Relaxed crystal structures

InAsS3 (Cmc21), relaxed in optB86b-vdW:
{"group": "Cmc2_1", "cell": {"a": 3.708, "b": 18.583, "c": 6.346}, "sites": [["In", "4a", 0, 0.161, 0], ["As", "4a", 0, 0.3529, 0.0002], ["S", "4a", 0, 0.0794, 0.3437], ["S", "4a", 0, 0.2506, 0.6512], ["S", "4a", 0, 0.416, 0.3205]]}

Na2PdSe2 (Cmc21), relaxed in optB86b-vdW:
{"group": "Cmc2_1", "cell": {"a": 3.726, "b": 10.683, "c": 11.264}, "sites": [["Na", "4a", 0, 0.0631, 0], ["Na", "4a", 0, 0.3262, 0.2242], ["Pd", "4a", 0, 0.3634, 0.8811], ["Se", "4a", 0, 0.0489, 0.2595], ["Se", "4a", 0, 0.2229, 0.5039]]}

Ba2CdAs2 (Cmc21), relaxed in optB86b-vdW:
{"group": "Cmc2_1", "cell": {"a": 4.596, "b": 17.387, "c": 8.026}, "sites": [["Ba", "4a", 0, 0.038, 0], ["Ba", "4a", 0, 0.204, 0.3379], ["Cd", "4a", 0, 0.4052, 0.1496], ["As", "4a", 0, 0.1728, 0.7323], ["As", "4a", 0, 0.4392, 0.7993]]}

Ca2CdAs2 (Cmc21), relaxed in optB86b-vdW:
{"group": "Cmc2_1", "cell": {"a": 4.305, "b": 16.399, "c": 7.04}, "sites": [["Ca", "4a", 0, 0.0312, 0], ["Ca", "4a", 0, 0.1992, 0.3414], ["Cd", "4a", 0, 0.4004, 0.1672], ["As", "4a", 0, 0.1817, 0.779], ["As", "4a", 0, 0.4349, 0.7858]]}

Sr2CdAs2 (Cmc21), relaxed in optB86b-vdW:
{"group": "Cmc2_1", "cell": {"a": 4.455, "b": 16.902, "c": 7.547}, "sites": [["Sr", "4a", 0, 0.0336, 0], ["Sr", "4a", 0, 0.2027, 0.3431], ["Cd", "4a", 0, 0.4037, 0.1585], ["As", "4a", 0, 0.1763, 0.7535], ["As", "4a", 0, 0.4362, 0.7925]]}

Na2PtSe2 (Cmc21), relaxed in optB86b-vdW:
{"group": "Cmc2_1", "cell": {"a": 3.728, "b": 10.708, "c": 11.265}, "sites": [["Na", "4a", 0, 0.0618, 0], ["Na", "4a", 0, 0.3281, 0.2313], ["Pt", "4a", 0, 0.3615, 0.8844], ["Se", "4a", 0, 0.0537, 0.261], ["Se", "4a", 0, 0.2227, 0.5081]]}

InGaS3 (Cmc21), relaxed in optB86b-vdW:
{"group": "Cmc2_1", "cell": {"a": 3.786, "b": 19.217, "c": 6.19}, "sites": [["In", "4a", 0, 0.1659, 0], ["Ga", "4a", 0, 0.3857, 0.0541], ["S", "4a", 0, 0.0633, 0.7064], ["S", "4a", 0, 0.2794, 0.2411], ["S", "4a", 0, 0.3992, 0.6923]]}

Na2PtS2 (Cmc21), relaxed in optB86b-vdW:
{"group": "Cmc2_1", "cell": {"a": 3.575, "b": 10.349, "c": 10.792}, "sites": [["Na", "4a", 0, 0.0674, 0], ["Na", "4a", 0, 0.3296, 0.2175], ["Pt", "4a", 0, 0.3637, 0.8784], ["S", "4a", 0, 0.052, 0.2591], ["S", "4a", 0, 0.2202, 0.4983]]}

AgHgBr3 (Cmc21), relaxed in optB86b-vdW:
{"group": "Cmc2_1", "cell": {"a": 4.262, "b": 19.913, "c": 6.955}, "sites": [["Ag", "4a", 0, 0.1642, 0], ["Hg", "4a", 0, 0.3742, -0.0386], ["Br", "4a", 0, 0.0622, 0.284], ["Br", "4a", 0, 0.2682, 0.7297], ["Br", "4a", 0, 0.4049, 0.3184]]}
